Relaxed structures: P21/c Ca3WO6(10-1) on Fddd Ag2SO4(011)

1 cell of Ca3WO6(10-1) on 1 of Ag2SO4(011), with [010] along [100]; the film is strained by +1.6% and −0.6% in the plane and −0.2% along its normal. The learned potential PET-MAD placed the film on the substrate, for up to three pairs of terminations. DFT then relaxed up to 6 Å on each side of the interface, with the rest of the substrate held and the rest of the film rigid, and the same atoms of each slab alone.

The interface (20 Ag, 21 Ca, 82 O, 10 S and 7 W atoms), relaxed in r2SCAN+rVV10:
140
Lattice="5.7743 0 0 0 8.098 0 0 0 51.2" pbc="T T F"
O 3.51 0.457 6.545
O 3.679 4.506 6.543
Ag 1.54 1.268 6.914
Ag 5.655 5.317 6.909
O 5.27 1.856 7.486
O 1.922 5.903 7.493
S 4.416 0.644 7.688
S 2.78 4.694 7.691
O 1.896 3.509 7.847
O 5.301 7.558 7.838
O 3.641 0.815 8.958
O 3.562 4.867 8.957
Ag 5.603 3.493 9.213
Ag 1.594 7.54 9.213
Ag 2.846 2.67 10.21
Ag 4.365 6.719 10.21
O 0.85 1.332 10.505
O 0.593 5.382 10.505
O 4.93 2.666 11.581
O 2.288 6.715 11.581
S 0 1.453 11.719
S 1.444 5.502 11.719
O 4.93 0.24 11.857
O 2.288 4.29 11.857
O 0.844 1.578 12.933
O 0.6 5.627 12.933
Ag 2.887 0.299 13.153
Ag 4.331 4.348 13.153
Ag 1.444 3.473 14.24
Ag 0 7.522 14.24
O 3.487 2.194 14.46
O 3.731 6.243 14.46
O 5.175 3.531 15.537
O 2.043 7.58 15.537
S 4.331 2.318 15.675
S 2.887 6.367 15.675
O 5.175 1.106 15.812
O 2.043 5.155 15.812
O 3.487 2.443 16.889
O 3.731 6.492 16.889
Ag 1.444 1.164 17.108
Ag 0 5.213 17.108
Ag 4.331 0.289 18.196
Ag 2.887 4.338 18.196
O 0.844 3.059 18.416
O 0.6 7.108 18.416
O 2.288 0.347 19.492
O 4.93 4.396 19.492
S 0 3.184 19.63
S 1.444 7.233 19.63
O 4.93 1.971 19.768
O 2.288 6.02 19.768
O 0.584 7.36 20.829
O 0.85 3.257 20.856
Ag 3.082 2.212 21.104
Ag 4.324 6.036 21.157
Ag 1.526 5.138 22.001
Ag 5.704 1.435 22.36
O 4.193 7.86 22.696
O 2.166 1.034 22.918
O 3.14 3.76 23.126
O 5.207 4.998 23.302
O 2.212 6.74 23.44
S 2.949 8.01 23.521
S 4.269 4.115 24.038
O 4.941 2.826 24.404
Ag 0.09 7.091 24.392
Ag 1.517 2.734 24.59
O 3.266 0.23 24.916
O 3.778 4.787 25.253
O 0.925 4.476 26.338
O 0.072 7.955 26.306
Ca 4.818 1.833 26.679
O 2.456 2.34 26.687
Ca 2.11 0.019 27.068
Ca 5.014 5.99 27.125
W 2.334 4.097 27.43
O 2.703 5.936 27.71
O 4.185 3.778 27.902
O 4.082 0.503 28.464
O 1.556 3.757 29.007
O 1.074 0.527 29.061
O 5.523 6.319 29.34
W 5.235 0.053 29.912
Ca 2.689 1.879 29.951
Ca 5.227 4.054 29.958
Ca 2.017 6.138 30.106
O 4.95 1.858 30.584
O 3.617 7.606 30.9
O 3.383 4.545 31.169
O 0.458 7.739 31.526
O 0.733 4.674 31.796
O 2.029 2.295 32.08
Ca 4.882 6.168 32.614
Ca 2.334 0.048 32.713
W 2.333 4.097 32.713
Ca 5.559 2.026 32.808
O 2.637 5.901 33.342
O 3.933 3.519 33.63
O 4.21 0.452 33.895
O 1.321 3.675 34.282
O 1.045 0.61 34.548
O 5.525 6.323 34.836
Ca 2.672 2.102 35.369
W 5.22 0.03 35.465
Ca 5.219 4.077 35.467
Ca 1.993 6.056 35.563
O 4.916 1.832 36.095
O 3.619 7.555 36.381
O 3.345 4.486 36.651
O 0.458 7.705 37.033
O 0.733 4.639 37.303
O 2.029 2.26 37.588
Ca 4.882 6.134 38.122
Ca 2.334 0.013 38.22
W 2.333 4.063 38.221
Ca 5.559 1.992 38.316
O 2.637 5.866 38.849
O 3.933 3.484 39.138
O 4.21 0.417 39.403
O 1.266 3.601 39.746
O 1.063 0.56 40.028
O 5.496 6.292 40.364
Ca 2.625 2.057 40.862
W 5.22 0.034 40.999
Ca 5.236 4.091 40.996
Ca 2.015 6.331 41.006
O 4.899 1.844 41.575
O 3.083 4.337 41.847
O 3.651 7.612 41.936
O 0.575 7.677 42.443
O 1.836 2.263 43.218
O 0.416 4.421 43.26
W 2.311 4.141 43.476
Ca 5.27 2.136 43.84
Ca 4.923 6.411 43.816
Ca 2.44 0.149 43.907
O 2.453 5.928 43.971
O 4.505 0.262 44.644
O 3.592 3.64 44.627

The strained slab of P21/c Ca3WO6(10-1) alone (21 Ca, 42 O and 7 W atoms), relaxed in r2SCAN+rVV10:
70
Lattice="5.7743 0 0 0 8.098 0 0 0 32" pbc="T T F"
O 0.005 7.964 6.845
O 0.63 4.064 7.013
O 2.636 2.307 7.085
Ca 2.041 0.018 7.495
Ca 5.035 1.865 7.486
O 2.706 5.752 7.497
Ca 5.072 6.002 7.56
W 2.262 3.965 7.834
O 4.068 3.773 8.594
O 3.968 0.435 9.062
O 0.957 0.69 9.502
O 1.569 3.835 9.516
O 5.606 6.353 9.809
W 5.213 0.053 10.441
Ca 2.676 1.964 10.438
Ca 5.243 4.058 10.473
Ca 1.988 6.078 10.739
O 4.912 1.842 11.137
O 3.65 7.511 11.459
O 3.401 4.526 11.704
O 0.477 7.728 12.052
O 0.751 4.663 12.322
O 2.047 2.284 12.607
Ca 4.9 6.157 13.14
Ca 2.352 0.037 13.239
W 2.351 4.086 13.239
Ca 5.577 2.015 13.335
O 2.655 5.89 13.868
O 3.951 3.508 14.156
O 4.229 0.441 14.421
O 1.34 3.664 14.808
O 1.063 0.599 15.074
O 5.543 6.312 15.362
Ca 2.69 2.091 15.895
W 5.238 0.019 15.991
Ca 5.237 4.066 15.994
Ca 2.011 6.046 16.09
O 4.935 1.821 16.622
O 3.637 7.544 16.907
O 3.363 4.475 17.178
O 0.477 7.694 17.56
O 0.751 4.629 17.83
O 2.047 2.249 18.114
Ca 4.9 6.123 18.648
Ca 2.352 0.002 18.747
W 2.351 4.052 18.747
Ca 5.577 1.981 18.842
O 2.655 5.856 19.376
O 3.951 3.474 19.664
O 4.229 0.406 19.929
O 1.284 3.59 20.272
O 1.081 0.549 20.554
O 5.514 6.281 20.891
Ca 2.643 2.046 21.389
W 5.239 0.023 21.526
Ca 5.254 4.08 21.522
Ca 2.033 6.321 21.532
O 4.918 1.833 22.101
O 3.102 4.327 22.374
O 3.669 7.601 22.462
O 0.594 7.667 22.97
O 1.854 2.252 23.745
O 0.434 4.41 23.786
W 2.329 4.13 24.003
Ca 4.941 6.4 24.342
Ca 2.459 0.139 24.433
Ca 5.289 2.126 24.366
O 2.471 5.918 24.497
O 4.523 0.252 25.171
O 3.61 3.629 25.153

The interface (20 Ag, 21 Ca, 82 O, 10 S and 7 W atoms), relaxed in r2SCAN+rVV10:
140
Lattice="5.7743 0 0 0 8.098 0 0 0 53.76" pbc="T T F"
O 3.51 0.457 7.378
O 3.679 4.506 7.376
Ag 1.54 1.268 7.747
Ag 5.655 5.317 7.742
O 5.27 1.856 8.319
O 1.922 5.903 8.326
S 4.416 0.644 8.521
S 2.78 4.694 8.524
O 1.896 3.509 8.68
O 5.301 7.558 8.671
O 3.641 0.815 9.791
O 3.562 4.867 9.79
Ag 5.603 3.493 10.046
Ag 1.594 7.54 10.046
Ag 2.846 2.67 11.043
Ag 4.365 6.719 11.043
O 0.85 1.332 11.338
O 0.593 5.382 11.338
O 4.93 2.666 12.414
O 2.288 6.715 12.414
S 0 1.453 12.552
S 1.444 5.502 12.552
O 4.93 0.24 12.69
O 2.288 4.29 12.69
O 0.844 1.578 13.766
O 0.6 5.627 13.766
Ag 2.887 0.299 13.986
Ag 4.331 4.348 13.986
Ag 1.444 3.473 15.073
Ag 0 7.522 15.073
O 3.487 2.194 15.293
O 3.731 6.243 15.293
O 5.175 3.531 16.369
O 2.043 7.58 16.369
S 4.331 2.318 16.507
S 2.887 6.367 16.507
O 5.175 1.106 16.645
O 2.043 5.155 16.645
O 3.487 2.443 17.721
O 3.731 6.492 17.721
Ag 1.444 1.164 17.941
Ag 0 5.213 17.941
Ag 4.331 0.289 19.029
Ag 2.887 4.338 19.029
O 0.844 3.059 19.249
O 0.6 7.108 19.249
O 2.288 0.347 20.325
O 4.93 4.396 20.325
S 0 3.184 20.463
S 1.444 7.233 20.463
O 4.93 1.971 20.601
O 2.288 6.02 20.601
O 0.887 3.314 21.636
Ag 4.271 6.384 21.65
O 0.61 7.359 21.697
Ag 2.763 1.816 22.088
O 3.357 3.97 22.937
Ag 5.664 1.107 23.128
Ag 1.413 5.29 23.056
O 4.883 5.611 23.801
O 5.417 3.248 24.034
S 4.297 4.238 24.057
O 3.359 1.247 24.273
O 1.337 0.039 24.796
O 3.626 4.205 25.347
S 2.541 0.716 25.383
Ag 1.066 4.027 25.547
Ag 5.658 6.719 25.882
O 3.35 7.879 26.187
O 2.074 1.806 26.297
O 1.829 5.324 27.081
Ca 3.485 3.68 27.714
O 4.73 5.679 27.684
O 0.083 3.371 27.989
Ca 0.712 1.234 28.403
Ca 3.11 7.045 28.41
W 0.567 5.143 28.541
O 0.885 7.056 28.885
O 2.742 1.47 29.371
O 2.26 4.603 29.416
O 5.631 4.922 30.232
O 5.358 1.488 30.304
O 3.844 7.35 30.537
W 3.641 1.108 31.065
Ca 1.077 3.129 31.099
Ca 3.605 5.112 31.175
Ca 0.356 7.181 31.235
O 3.341 2.894 31.697
O 2 0.618 31.978
O 1.755 5.611 32.358
O 4.605 0.706 32.694
O 4.88 5.739 32.964
O 0.401 3.36 33.249
Ca 3.255 7.233 33.783
Ca 0.706 1.113 33.881
W 0.705 5.162 33.881
Ca 3.931 3.091 33.977
O 1.01 6.966 34.51
O 2.305 4.583 34.799
O 2.583 1.516 35.063
O 5.468 4.74 35.45
O 5.192 1.674 35.717
O 3.898 7.388 36.004
Ca 1.044 3.167 36.537
W 3.593 1.095 36.634
Ca 3.591 5.142 36.636
Ca 0.365 7.121 36.732
O 3.289 2.897 37.264
O 1.991 0.521 37.549
O 1.717 5.551 37.82
O 4.605 0.671 38.202
O 4.88 5.704 38.472
O 0.401 3.325 38.757
Ca 3.255 7.199 39.291
Ca 0.706 1.078 39.389
W 0.705 5.128 39.389
Ca 3.931 3.057 39.485
O 1.01 6.931 40.018
O 2.305 4.549 40.306
O 2.583 1.482 40.571
O 5.448 4.701 40.919
O 5.191 1.648 41.314
O 3.892 7.399 41.589
Ca 3.563 5.156 42.035
W 3.566 1.124 42.158
Ca 1.014 3.288 42.174
Ca 0.385 6.989 42.26
O 3.285 2.93 42.725
O 1.907 0.553 43.028
O 1.728 5.471 43.26
O 4.392 0.738 43.903
O 4.867 5.572 43.86
O 0.486 3.275 44.398
Ca 3.182 6.928 44.541
Ca 0.606 1.08 44.751
Ca 3.963 3.585 44.821
W 0.727 5.19 45.086
O 0.959 7.052 45.337
O 2.38 4.845 45.761
O 5.348 4.754 46.358

The strained slab of P21/c Ca3WO6(10-1) alone (21 Ca, 42 O and 7 W atoms), relaxed in r2SCAN+rVV10:
70
Lattice="5.7743 0 0 0 8.098 0 0 0 33.6" pbc="T T F"
O 1.822 5.556 7.075
O 4.803 5.436 7.68
O 0.479 3.24 8.124
W 0.684 5.102 8.354
Ca 3.218 6.702 8.606
Ca 0.796 1.096 8.673
Ca 4.011 3.356 8.899
O 0.927 7.013 9.049
O 2.771 1.464 9.543
O 2.333 4.726 9.574
O 5.462 4.822 10.184
O 5.269 1.641 10.393
O 3.896 7.361 10.705
Ca 1.031 3.295 11.163
W 3.617 1.065 11.279
Ca 0.393 7 11.267
Ca 3.623 5.134 11.4
O 3.295 2.889 11.85
O 1.994 0.54 12.129
O 1.74 5.589 12.514
O 4.607 0.708 12.86
O 4.882 5.74 13.13
O 0.403 3.361 13.415
Ca 3.257 7.235 13.948
Ca 0.708 1.114 14.047
W 0.707 5.163 14.047
Ca 3.933 3.093 14.143
O 1.012 6.967 14.676
O 2.307 4.585 14.964
O 2.585 1.518 15.229
O 5.47 4.741 15.616
O 5.194 1.676 15.882
O 3.899 7.389 16.17
Ca 1.046 3.168 16.703
W 3.595 1.096 16.799
Ca 3.593 5.144 16.802
Ca 0.367 7.123 16.898
O 3.291 2.898 17.43
O 1.993 0.523 17.715
O 1.719 5.552 17.985
O 4.607 0.673 18.368
O 4.882 5.706 18.638
O 0.403 3.326 18.922
Ca 3.257 7.2 19.456
Ca 0.708 1.079 19.555
W 0.707 5.129 19.555
Ca 3.933 3.058 19.65
O 1.012 6.933 20.183
O 2.307 4.551 20.472
O 2.585 1.484 20.737
O 5.45 4.702 21.085
O 5.193 1.65 21.479
O 3.894 7.4 21.755
Ca 3.565 5.157 22.201
W 3.567 1.125 22.323
Ca 1.016 3.29 22.34
Ca 0.387 6.991 22.426
O 3.287 2.932 22.891
O 1.909 0.554 23.193
O 1.73 5.473 23.426
O 4.869 5.574 24.026
O 4.394 0.74 24.068
O 0.488 3.277 24.564
Ca 3.184 6.93 24.707
Ca 0.608 1.082 24.916
Ca 3.965 3.586 24.987
W 0.729 5.191 25.252
O 0.96 7.053 25.503
O 2.382 4.847 25.927
O 5.35 4.756 26.524
